Relaxed structures: amorphous Si43Y26Al24B7 oxide

A learned potential made each cell by melting and quenching, and DFT then relaxed it at 0 K.

A cell of the glass, with its volume free (Al9B3O65Si16Y10), relaxed in r2SCAN+rVV10:
103
Lattice="10.9481 0 0 0 10.9481 0 0 0 10.9481" pbc="T T T"
Al 3.758 4.926 0.038
O 8.59 2.849 0.22
O 2.952 8.297 0.279
O 2.033 5.098 0.402
O 7.321 9.163 0.36
Al 10.587 2.709 0.459
Si 0.394 5.153 0.594
O 0.025 6.669 0.852
O 10.378 1.125 0.964
Si 6.407 7.978 1.025
O 0.368 9.539 1.042
O 5.517 2.077 1.135
O 4.502 4.754 1.618
O 0.246 3.924 1.728
Si 3.549 8.548 1.757
O 5.163 8.633 1.826
Si 10.626 10.8 1.837
Y 6.588 3.741 1.872
O 7.136 7.012 2.107
O 8.692 4.957 2.199
O 2.997 9.97 2.317
O 9.205 10.372 2.416
Y 2.567 4.458 2.642
Y 0.626 7.867 2.556
Si 8.524 6.472 2.736
O 2.982 7.357 2.754
O 9.421 7.81 2.917
O 0.75 0.186 3.071
O 2.944 2.488 3.134
O 7.871 2.423 3.494
Si 2.126 10.475 3.612
O 0.51 5.879 3.698
Al 8.76 9.445 3.78
B 3.596 1.723 4.008
B 8.226 1.291 4.202
Y 9.496 3.858 4.166
O 8.485 5.953 4.343
O 7.637 0.064 4.423
O 1.81 9.102 4.427
O 3.061 0.524 4.479
O 4.836 2.097 4.524
O 2.772 5.249 4.697
O 7.588 8.388 4.683
O 9.504 1.477 4.874
Y 3.219 7.582 5.043
O 10.04 9.752 4.961
Si 1.213 5.441 5.086
Si 7.837 6.954 5.441
O 0.367 4.149 5.58
O 6.417 6.215 5.732
Si 10.052 0.171 5.786
Si 5.324 1.826 6.057
O 5.084 8.416 6.068
O 1.286 6.673 6.212
O 6.738 2.533 6.294
Y 7.008 9.82 6.328
O 8.915 4.171 6.421
O 5.431 0.258 6.526
O 0.512 0.601 6.505
Si 5.425 6.969 6.787
O 8.6 7.307 6.777
O 3.961 6.302 6.861
O 8.981 10.87 7.025
O 4.153 2.313 7.077
Al 10.532 4.083 7.217
Al 7.441 3.752 7.295
O 1.753 4.625 7.818
Si 1.232 6.145 7.827
Y 3.926 4.281 7.929
Si 0.484 1.187 8.042
O 6.151 4.691 8.023
O 10.558 5.798 7.961
O 10.664 2.579 8.055
O 6.007 7.26 8.242
Y 4.043 0.292 8.31
Al 9.262 7.002 8.359
O 7.673 9.216 8.509
O 2.016 1.414 8.637
O 2.765 9.607 8.629
Al 9.286 10.104 8.629
O 8.178 3.239 8.873
O 1.8 7.159 8.89
O 10.055 8.473 8.934
O 10.824 0.018 9.015
Y 4.066 7.971 9.346
O 8.3 5.879 9.365
Al 6.287 5.865 9.465
O 5.873 1.677 9.578
O 4.319 5.768 9.595
O 5.406 9.915 9.56
O 8.076 0.193 9.82
Al 7.617 1.884 9.948
Y 1.05 9.025 9.912
Si 6.986 9.834 9.856
B 2.171 1.718 10.023
O 4.008 3.403 10.139
Si 8.478 4.346 10.168
O 3.39 1.096 10.483
O 10.238 4.437 10.458
Si 4.741 2.065 10.702
O 1.273 2.396 10.681
O 5.9 7.141 10.731
O 6.916 4.608 10.777

A cell of the glass, with its volume free (Al9B2O62Si16Y9), relaxed in r2SCAN+rVV10:
98
Lattice="10.7788 0 0 0 10.7788 0 0 0 10.7788" pbc="T T T"
Al 1.494 4.353 0.126
O 6.001 8.293 0.061
Al 1.946 1.742 0.235
Y 4.732 5.84 0.245
O 8.569 7.566 0.201
O 4.009 9.812 0.252
O 5.532 1.247 0.448
Y 7.66 3.952 0.408
Al 5.775 10.188 0.513
Si 7.132 7.538 0.959
O 0.832 5.515 1.216
O 6.867 5.938 1.165
O 1.929 7.968 1.161
O 9.885 10.688 1.22
O 2.4 3.044 1.362
Al 3.307 8.89 1.589
Si 1.08 6.88 2.051
Al 5.755 1.452 2.233
O 4.044 4.857 2.225
O 4.476 7.602 2.183
O 8.887 4.263 2.316
O 5.972 10.467 2.292
O 7.24 2.366 2.356
O 10.463 7.466 2.528
O 7.132 8.132 2.46
Si 10.343 0.333 2.723
Si 3.317 3.424 2.681
O 1.163 0.309 2.841
O 4.404 2.254 2.893
O 9.745 1.815 3.077
Si 8.557 2.914 3.145
Y 8.766 6.404 3.118
Al 5.509 8.979 3.132
O 3.624 9.762 3.084
Al 3.82 6.279 3.23
O 2.065 6.473 3.378
O 9.609 10.044 3.709
O 2.396 3.723 3.945
Al 2.272 10.359 4.018
O 4.863 6.152 4.591
O 8.237 3.306 4.696
O 1.542 8.901 4.697
O 9.954 5.831 4.808
O 5.625 8.674 4.825
Y 1.157 5.046 5.034
O 7.526 6.818 4.959
Si 5.956 7.157 5.226
Si 9.541 10.065 5.303
O 2.338 0.577 5.454
O 8.032 10.445 5.72
O 10.518 0.419 5.905
O 10.032 8.622 5.975
Si 0.954 8.447 6.084
O 5.977 1.221 6.249
Si 8.445 3.571 6.277
Si 1.233 0.446 6.596
Y 9.027 6.538 6.573
O 1.201 6.938 6.585
Si 7.444 0.771 6.727
O 3.709 2.387 6.839
O 9.854 4.158 6.834
O 2.184 4.253 6.82
O 5.843 6.941 6.844
O 7.347 4.622 6.884
O 8.407 2.078 6.957
B 3.423 3.705 6.99
O 1.38 9.606 7.22
Si 4.816 1.358 7.405
O 4.347 4.634 7.466
Al 5.922 5.33 7.653
O 1.175 1.368 7.887
O 4.406 10.644 7.907
O 7.373 0.121 8.196
Y 2.517 6.013 8.273
O 8.109 8.213 8.374
Y 5.828 8.308 8.56
O 5.518 2.139 8.666
Y 10.319 2.705 8.665
O 9.994 6.688 8.83
O 3.593 7.897 8.802
Y 2.795 9.917 9.123
O 0.675 4.918 9.193
O 5.99 6.089 9.209
B 10.195 5.408 9.344
O 9.684 0.496 9.452
Si 9.185 7.943 9.536
Si 8.02 0.667 9.608
O 9.192 4.639 9.777
O 8.043 2.245 9.858
O 10.436 8.935 9.912
O 3.354 1.789 9.987
Si 4.885 2.308 10.156
O 2.952 5.065 10.172
O 0.646 2.78 10.51
O 1.318 0.097 10.62
O 7.393 10.379 10.603
Si 10.538 10.415 10.564
O 5.422 3.715 10.748

A cell of the glass, with its volume free (Al9B3O65Si16Y10), relaxed in r2SCAN+rVV10:
103
Lattice="11.0429 0 0 0 11.0429 0 0 0 11.0429" pbc="T T T"
O 6.285 5.274 0.097
Y 7.485 0.777 0.193
Si 5.257 9.181 0.236
O 9.982 3.522 0.333
B 0.048 2.621 0.398
O 7.416 2.91 0.397
O 3.692 9.437 0.478
O 7.926 7.31 0.657
Si 9.592 7.398 0.756
Al 10.826 10.393 0.937
O 9.91 8.918 0.959
B 4.077 3.337 1.187
O 1.665 4.783 1.172
Si 8.688 3.24 1.326
O 6.258 9.392 1.546
O 0.418 2.286 1.672
O 5.859 0.927 1.852
O 3.161 2.619 1.969
O 5.017 3.98 2.033
O 8.958 1.91 2.206
O 8.354 4.565 2.16
O 9.701 6.761 2.289
Al 1.616 3.453 2.409
O 10.94 10.836 2.573
Si 5.893 10.587 2.654
Y 3.878 5.648 2.933
Y 7.455 7.797 3.022
Al 10.502 1.358 3.097
Si 9.33 5.395 3.127
O 4.513 10.157 3.281
O 5.669 6.89 3.44
Y 5.012 2.381 3.492
O 10.58 4.59 3.621
O 7.269 10.522 3.562
O 2.11 4.584 3.763
O 0.923 2.175 3.982
O 8.361 5.938 4.314
O 3.301 7.351 4.325
O 6.952 2.011 4.365
Si 7.816 0.691 4.64
O 3.271 0.985 4.593
O 4.582 4.282 4.607
O 9.457 0.732 4.669
Al 3.454 10.264 4.662
Al 0.783 5.069 4.779
O 1.833 9.446 4.959
O 0.824 6.811 5.129
O 7.259 8.294 5.074
Si 1.955 1.771 5.158
Si 2.057 7.821 5.234
Y 5.181 7.435 5.571
O 4.634 9.657 5.822
Al 8.017 5.395 5.939
O 2.591 2.996 6.034
O 7.267 0.228 6.132
Si 3.975 3.901 6.055
O 0.224 4.189 6.214
O 1.212 0.938 6.318
B 7.769 8.716 6.263
Y 10.814 10.334 6.279
O 8.549 3.744 6.516
O 9.095 8.902 6.48
O 6.491 5.873 6.597
O 3.396 5.317 6.67
O 2.747 7.874 6.76
Al 5.933 10.293 6.781
O 5.072 3.089 6.859
O 9.376 5.967 7.015
Si 9.96 4.417 7.137
O 6.794 8.829 7.263
Y 6.928 2.258 7.605
O 0.416 8.569 7.778
O 5.272 0.374 7.905
Si 1.903 8.078 8.14
O 10.653 0.508 8.215
Y 1.051 2.403 8.162
Si 3.14 5.428 8.301
Al 6.234 5.567 8.316
Y 9.398 7.743 8.48
O 10.451 3.925 8.574
O 2.363 4.119 8.814
O 4.583 5.911 8.795
O 1.964 6.549 8.787
O 6.683 3.996 8.881
O 8.185 1.053 9.068
O 2.692 9.072 9.127
O 7.358 6.703 9.172
Si 9.505 0.125 9.298
O 9.079 9.622 9.285
Si 4.953 0.539 9.465
O 3.382 0.402 9.839
O 5.827 1.793 9.909
O 0.812 2.53 10.347
Y 0.761 4.935 10.335
O 5.783 10.357 10.269
Si 2.646 10.076 10.414
Al 6 3.625 10.513
O 10.265 6.685 10.516
Si 6.787 6.679 10.701
O 5.528 7.711 10.79
O 9.784 0.427 10.924
O 4.26 3.415 10.92
O 1.214 10.259 11.002

A cell of the glass, with its volume free (Al9B3O65Si16Y10), relaxed in r2SCAN+rVV10:
103
Lattice="10.9056 0 0 0 10.9056 0 0 0 10.9056" pbc="T T T"
O 8.536 2.603 0.357
Al 7.84 4.188 0.366
O 2.417 4.27 0.383
O 2.995 8.301 0.443
Y 9.897 9.499 0.361
O 4.922 6.349 0.457
O 4.014 0.437 0.64
Si 4.522 7.935 0.695
Si 6.889 9.552 0.653
O 10.881 5.206 0.766
Si 5.522 1.114 0.857
Si 9.606 1.553 0.919
Si 2.492 0.933 0.962
Si 1.437 5.031 1.414
O 7.877 8.619 1.527
O 1.451 10.74 1.497
O 6.398 10.824 1.567
O 9.119 0.214 1.715
O 5.384 2.45 1.675
O 10.75 2.266 1.833
Al 1.992 7.978 1.842
O 0.295 8.651 1.911
O 2.461 2.048 2.133
O 7.378 4.619 2.055
O 2.175 6.292 2.103
O 4.897 8.194 2.249
Y 4.961 4.316 2.549
Si 1.064 2.61 2.812
O 1.173 4.218 2.797
Si 0.986 9.866 2.854
O 9.321 6.81 3.053
O 8.085 2.34 3.217
B 5.277 7.33 3.217
Al 8.093 7.984 3.185
O 2.27 8.985 3.284
Si 7.9 3.88 3.438
O 6.541 7.345 3.727
Y 8.447 0.352 3.79
O 4.431 6.458 3.841
O 0.015 10.639 3.847
O 3.548 3.81 4.025
O 9.157 4.526 4.207
O 1.02 2.186 4.342
O 6.49 4.073 4.379
Si 9.765 6.045 4.404
O 8.45 9.162 4.419
Y 2.419 5.629 4.643
O 0.414 6.161 4.721
Al 0.366 0.79 5.343
O 2.154 0.178 5.442
O 9.537 1.128 5.534
Y 3.074 2.26 5.493
O 5.456 9.52 5.609
O 7.032 0.711 5.739
O 8.942 6.713 5.669
Y 5.512 7.411 5.841
Si 6.347 4.08 6.046
Y 9.186 8.763 6.424
Si 5.749 10.857 6.405
O 4.85 3.64 6.463
O 4.477 0.96 6.577
Al 8.285 1.648 6.614
O 6.59 5.58 6.593
O 3.607 6.136 6.587
O 2.649 8.59 6.581
O 7.561 3.248 6.74
O 2.092 4.097 6.659
Si 1.965 10.025 6.665
O 0.264 10.102 6.657
O 0.733 1.938 6.874
O 10.236 4.329 7.036
Si 0.661 3.524 7.341
O 7.241 8.072 7.488
Al 3.734 4.51 7.56
Y 8.645 5.629 7.614
Al 3.194 7.408 7.787
O 10.11 7.342 7.907
O 6.076 10.737 8.041
O 4.917 7.955 8.075
O 2.35 10.741 8.106
O 8.65 0.914 8.187
B 6.247 7.674 8.353
Y 0.268 0.621 8.679
O 3.483 3.013 8.679
Y 4.126 0.909 8.808
O 1.776 7.221 8.8
O 0.779 3.399 8.968
O 4.24 5.467 8.974
Si 0.284 7.762 9.033
Al 7.306 0.376 9.186
O 6.585 6.704 9.29
O 0.113 9.355 9.359
Al 2.223 3.231 9.902
Si 5.491 5.651 9.961
O 6.05 1.206 10.202
O 7.831 10.008 10.294
O 2.093 1.51 10.392
O 6.326 4.361 10.397
O 8.917 5.344 10.367
O 10.504 7.169 10.448
O 10.283 0.76 10.579
B 10.076 5.889 10.823
O 5.593 8.883 10.826

A cell of the glass, with its volume free (Al9B2O62Si16Y9), relaxed in r2SCAN+rVV10:
98
Lattice="10.8992 0 0 0 10.8992 0 0 0 10.8992" pbc="T T T"
O 1.8 2.74 0.187
O 9.946 10.726 0.27
O 5.042 6.849 0.406
Al 6.867 2.199 0.742
O 8.621 6.012 0.652
Si 9.422 1.16 0.988
O 1.888 7.956 1.007
Y 3.866 10.574 1.004
O 2.795 5.513 1.057
O 7.302 3.78 1.208
Y 6.793 7.668 1.293
O 7.909 1.001 1.475
O 5.38 1.437 1.531
O 5.541 9.475 1.647
Si 8.141 4.97 1.849
O 10.577 1.707 1.916
Al 1.212 2.498 1.879
Si 2.021 6.619 1.976
O 0.522 6.27 2.481
O 2.373 1.36 2.598
O 9.448 4.494 2.695
O 7.229 5.9 2.793
O 1.073 3.826 2.983
Si 5.827 1.272 3.086
O 3.65 9.71 3.15
Si 10.869 4.948 3.305
O 2.892 6.888 3.321
Si 5.305 9.375 3.316
O 5.955 7.938 3.514
O 6.929 2.304 3.593
O 6.289 10.72 3.677
O 4.518 1.589 3.99
Si 2.92 1.496 4.112
B 2.575 6.834 4.652
O 10.744 5.331 4.908
Y 6.572 6.378 4.912
Al 3.213 9.568 4.872
O 8.553 7.808 5.008
O 2.45 0.242 5.131
O 2.562 2.729 5.098
Si 6.908 2.692 5.164
O 4.929 9.557 5.23
O 6.137 4.087 5.262
O 2.414 5.647 5.331
O 2.464 8.035 5.361
O 8.484 2.756 5.497
B 8.754 9.013 5.559
O 7.981 10.09 5.632
Al 6.32 10.57 5.743
O 6.22 1.489 6.09
Y 4.149 4.199 6.162
Al 1.057 4.72 6.182
O 10.876 3.223 6.416
O 4.705 6.251 6.356
O 10.002 9.048 6.368
O 10.152 0.811 6.592
Si 9.537 2.349 6.596
Y 9.711 6.695 6.635
O 7.654 6.07 6.748
Y 1.585 1.674 6.827
O 2.239 3.86 7.374
Si 10.34 10.274 7.414
O 0.797 5.98 7.457
Y 2.981 7.05 7.488
O 6.067 10.291 7.529
O 1.045 10.379 7.697
O 3.734 9.16 7.904
O 8.861 2.537 8.059
O 5.015 3.436 8.089
Y 5.262 1.25 8.378
Al 7.196 6.521 8.377
O 2.96 1.141 8.537
Si 5.295 9.256 8.545
O 6.008 7.833 8.6
O 9.443 10.069 8.731
O 8.921 6.841 8.794
Al 2.385 9.956 8.837
O 0.405 2.097 8.982
O 1.792 8.314 9.242
Si 9.827 2.797 9.335
O 6.76 5.102 9.282
Y 1.54 4.522 9.398
O 3.253 5.957 9.415
Si 5.743 3.911 9.482
O 10.129 4.364 9.525
O 4.943 10.272 9.807
Al 1.776 1.434 9.937
O 6.322 2.406 9.955
Al 9.654 6.015 10.143
Si 9.287 9.524 10.306
O 0.54 6.231 10.402
Si 0.989 7.796 10.532
O 2.115 10.705 10.472
O 9.153 2.222 10.641
O 4.646 4.233 10.648
O 10.405 8.383 10.605
O 7.878 8.981 10.752
Si 4.025 5.737 10.861

A cell of the glass, with its volume free (Al9B3O65Si16Y10), relaxed in r2SCAN+rVV10:
103
Lattice="10.998 0 0 0 10.998 0 0 0 10.998" pbc="T T T"
O 6.663 1.842 0.056
Si 1.833 3.88 0.197
O 4.351 9.128 0.328
Y 3.249 7.375 0.378
Si 8.875 10.295 0.397
O 3.705 0.921 0.616
O 0.413 4.563 0.606
O 8.662 5.422 0.816
Al 9.787 4.103 0.944
Si 4.236 10.438 1.206
O 1.331 7.68 1.313
O 9.548 9.157 1.366
O 8.368 0.422 1.516
Si 6.856 0.976 1.461
O 2.556 3.781 1.673
Y 0.86 9.755 1.69
O 5.756 10.812 1.69
Al 2.639 1.98 1.803
O 3.039 10.176 2.278
O 3.657 6.731 2.442
O 9.809 3.562 2.601
Y 1.399 5.664 2.551
O 1.286 1.122 2.695
O 6.627 2.003 2.682
O 3.907 1.893 3.064
O 10.25 5.884 3.145
O 7.022 7.795 3.277
Y 9.24 8.219 3.355
B 9.877 4.627 3.519
Si 5.383 1.842 3.71
O 0.237 9.343 3.832
Si 3.441 7.44 3.868
Y 10.668 2.028 4.01
O 1.286 3.7 4.015
O 6.348 5.219 3.961
O 1.853 7.039 4.242
Y 3.056 0.09 4.324
O 3.973 8.899 4.277
Si 6.943 6.687 4.395
O 5.286 0.472 4.55
O 8.163 9.889 4.471
O 5.677 3.026 4.749
O 9.691 4.154 4.78
B 5.8 4.345 4.842
O 8.414 6.536 5.047
O 3.926 6.441 5.107
Y 6.01 9.57 5.231
Si 1.788 3.426 5.523
O 9.354 1.069 5.633
Al 0.551 9.354 5.605
O 6.071 7.334 5.67
O 2.829 2.166 5.759
Si 8.793 10.536 5.838
O 1.555 10.798 5.93
Al 9.157 5.279 6.018
Al 2.22 6.513 5.981
O 5.405 4.786 6.087
O 0.529 2.499 6.188
O 1.977 4.807 6.29
O 9.974 9.543 6.296
Si 4.98 6.345 6.472
O 1.398 8.039 6.532
O 10.403 5.995 6.947
O 4.472 9.767 6.904
O 7.482 10.531 6.851
Al 1.643 1.232 6.996
O 8.308 4.081 6.972
O 3.583 6.47 7.378
Y 9.761 2.42 7.574
Y 6.392 3.817 7.847
O 6.059 6.214 7.844
O 5.221 1.953 7.991
B 3.986 2.519 8.148
O 0.33 0.76 8.275
O 2.813 1.742 8.34
O 3.976 3.889 8.336
Al 1.297 8.068 8.299
Si 10.784 5.492 8.435
Si 4.127 9.429 8.442
O 10.938 3.909 8.592
O 1.211 6.336 8.729
Y 6.504 0.056 8.757
O 7.849 1.995 8.794
Al 3.236 5.44 8.842
O 2.862 8.551 8.925
O 5.573 8.65 8.86
O 0.104 9.132 8.919
Si 5.846 7.094 9.214
O 4.234 10.822 9.293
O 9.512 5.959 9.389
Si 0.28 10.623 9.474
O 4.533 6.38 9.826
O 7.349 4.276 9.886
Al 2.868 0.903 10.014
O 7.152 6.902 10.13
Si 7.822 2.698 10.268
Si 8.221 5.711 10.318
O 7.696 10.148 10.328
O 2.61 5.033 10.418
O 1.641 10.681 10.376
O 10.175 10.952 10.632
O 1.905 2.323 10.797
O 9.224 2.781 10.977
